Relaxed structures from a DFT study of Hf on Ru's site at the coherent twin boundary on (111) in Ru (Fm-3m)

They can include metastable forms and reference structures, such as a clean host or a free molecule. Learned potentials proposed many of the starting structures, and made any amorphous part.

A guest at one site (HfRu191), relaxed in r2SCAN:
192
Lattice="8.0305 -4.6364 0 0 9.2729 0 0 0 34.8831" pbc="T T T"
Ru 4.015 -2.318 0.041
Ru 6.655 -2.254 0.041
Hf 0 0 0.041
Ru 2.751 0 0.041
Ru 5.354 0 0.041
Ru 4.015 2.318 0.041
Ru 6.655 2.254 0.041
Ru 1.375 2.382 0.041
Ru 0 4.636 0.041
Ru 2.677 4.636 0.041
Ru 5.28 4.636 0.041
Ru 1.375 6.891 0.041
Ru 5.378 -3.105 2.217
Ru 4.007 -0.782 2.243
Ru 6.705 -0.775 2.243
Ru 2.652 1.531 2.217
Ru 5.35 1.558 2.243
Ru 1.326 3.861 2.243
Ru 4.024 3.854 2.243
Ru 0 6.21 2.217
Ru 2.681 6.194 2.243
Ru 1.379 -0.796 2.308
Ru 0 1.592 2.308
Ru 6.652 3.84 2.308
Ru 6.697 -3.867 4.416
Ru 2.69 -1.553 4.414
Ru 5.355 -1.541 4.415
Ru 1.333 0.77 4.416
Ru 4.019 0.769 4.415
Ru 6.687 0.772 4.415
Ru 0 3.106 4.414
Ru 2.675 3.096 4.415
Ru 5.341 3.084 4.414
Ru 1.343 5.408 4.415
Ru 4.012 5.405 4.415
Ru 0 7.734 4.416
Ru 4.018 -2.32 6.634
Ru 6.69 -2.317 6.644
Ru 0 0 6.639
Ru 2.679 0.001 6.644
Ru 5.354 0 6.623
Ru 1.341 2.32 6.644
Ru 4.013 2.317 6.634
Ru 6.692 2.315 6.644
Ru 0 4.639 6.634
Ru 2.677 4.636 6.623
Ru 5.351 4.638 6.644
Ru 1.339 6.952 6.644
Ru 5.354 -3.091 8.776
Ru 1.338 -0.773 8.775
Ru 4.017 -0.773 8.772
Ru 6.692 -0.772 8.772
Ru 0 1.546 8.775
Ru 2.677 1.545 8.776
Ru 5.353 1.544 8.772
Ru 1.339 3.865 8.772
Ru 4.014 3.864 8.772
Ru 6.692 3.864 8.775
Ru 0 6.182 8.776
Ru 2.678 6.181 8.772
Ru 4.013 -2.317 10.907
Ru 6.693 -2.317 10.909
Ru 0 0 10.911
Ru 2.677 -0.001 10.909
Ru 5.354 0 10.904
Ru 1.338 2.319 10.909
Ru 4.018 2.32 10.907
Ru 6.691 2.318 10.909
Ru 0 4.634 10.907
Ru 2.677 4.636 10.904
Ru 5.353 4.635 10.909
Ru 1.34 6.955 10.909
Ru 6.692 -3.863 13.131
Ru 2.676 -1.545 13.131
Ru 5.353 -1.546 13.131
Ru 1.339 0.773 13.131
Ru 4.015 0.774 13.131
Ru 6.693 0.772 13.131
Ru 0 3.09 13.131
Ru 2.678 3.091 13.131
Ru 5.354 3.091 13.131
Ru 1.338 5.409 13.131
Ru 4.015 5.41 13.131
Ru 0 7.727 13.131
Ru 5.353 -3.091 15.294
Ru 1.338 -0.773 15.295
Ru 4.015 -0.773 15.294
Ru 6.692 -0.773 15.294
Ru 0 1.545 15.295
Ru 2.677 1.546 15.294
Ru 5.354 1.545 15.294
Ru 1.339 3.864 15.294
Ru 4.015 3.864 15.294
Ru 6.692 3.864 15.295
Ru 0 6.182 15.294
Ru 2.677 6.182 15.294
Ru 4.015 -2.318 17.482
Ru 6.692 -2.318 17.482
Ru 0 0 17.482
Ru 2.677 0 17.482
Ru 5.354 0 17.482
Ru 1.338 2.318 17.482
Ru 4.015 2.318 17.482
Ru 6.692 2.318 17.482
Ru 0 4.636 17.482
Ru 2.677 4.636 17.482
Ru 5.354 4.636 17.482
Ru 1.338 6.955 17.482
Ru 6.692 -3.864 19.67
Ru 2.677 -1.546 19.671
Ru 5.354 -1.545 19.671
Ru 1.338 0.773 19.67
Ru 4.015 0.773 19.671
Ru 6.692 0.773 19.671
Ru 0 3.091 19.671
Ru 2.677 3.091 19.671
Ru 5.353 3.091 19.671
Ru 1.339 5.409 19.671
Ru 4.015 5.409 19.671
Ru 0 7.728 19.67
Ru 5.354 -3.091 21.833
Ru 1.339 -0.773 21.834
Ru 4.015 -0.774 21.834
Ru 6.693 -0.772 21.834
Ru 0 1.546 21.834
Ru 2.676 1.545 21.833
Ru 5.353 1.546 21.834
Ru 1.338 3.864 21.834
Ru 4.015 3.863 21.834
Ru 6.692 3.863 21.834
Ru 0 6.182 21.833
Ru 2.678 6.182 21.834
Ru 4.018 -2.32 24.057
Ru 6.691 -2.318 24.056
Ru 0 0 24.054
Ru 2.677 0.001 24.056
Ru 5.354 0 24.061
Ru 1.34 2.318 24.056
Ru 4.013 2.317 24.057
Ru 6.693 2.317 24.056
Ru 0 4.639 24.057
Ru 2.677 4.636 24.061
Ru 5.353 4.638 24.056
Ru 1.338 6.954 24.056
Ru 6.692 -3.864 26.19
Ru 2.677 -1.545 26.189
Ru 5.353 -1.544 26.193
Ru 1.338 0.773 26.19
Ru 4.017 0.773 26.193
Ru 6.692 0.772 26.193
Ru 0 3.091 26.189
Ru 2.678 3.092 26.193
Ru 5.354 3.091 26.189
Ru 1.339 5.408 26.193
Ru 4.014 5.409 26.193
Ru 0 7.727 26.19
Ru 4.013 -2.317 28.33
Ru 6.692 -2.315 28.32
Ru 0 0 28.326
Ru 2.679 -0.001 28.32
Ru 5.354 0 28.341
Ru 1.339 2.321 28.32
Ru 4.018 2.32 28.33
Ru 6.69 2.317 28.32
Ru 0 4.634 28.33
Ru 2.677 4.636 28.341
Ru 5.351 4.635 28.32
Ru 1.341 6.953 28.32
Ru 1.333 -0.77 30.549
Ru 0 1.539 30.549
Ru 6.697 3.867 30.549
Ru 5.341 -3.084 30.551
Ru 4.019 -0.769 30.55
Ru 6.687 -0.772 30.55
Ru 5.355 1.541 30.55
Ru 2.69 1.553 30.551
Ru 1.343 3.865 30.55
Ru 4.012 3.868 30.55
Ru 0 6.167 30.551
Ru 2.675 6.177 30.55
Ru 6.652 -3.84 32.657
Ru 5.35 -1.558 32.722
Ru 2.652 -1.531 32.747
Ru 1.379 0.796 32.657
Ru 4.007 0.782 32.722
Ru 6.705 0.775 32.722
Ru 0 3.063 32.747
Ru 2.681 3.079 32.722
Ru 5.378 3.105 32.747
Ru 1.326 5.412 32.722
Ru 4.024 5.419 32.722
Ru 0 7.681 32.657
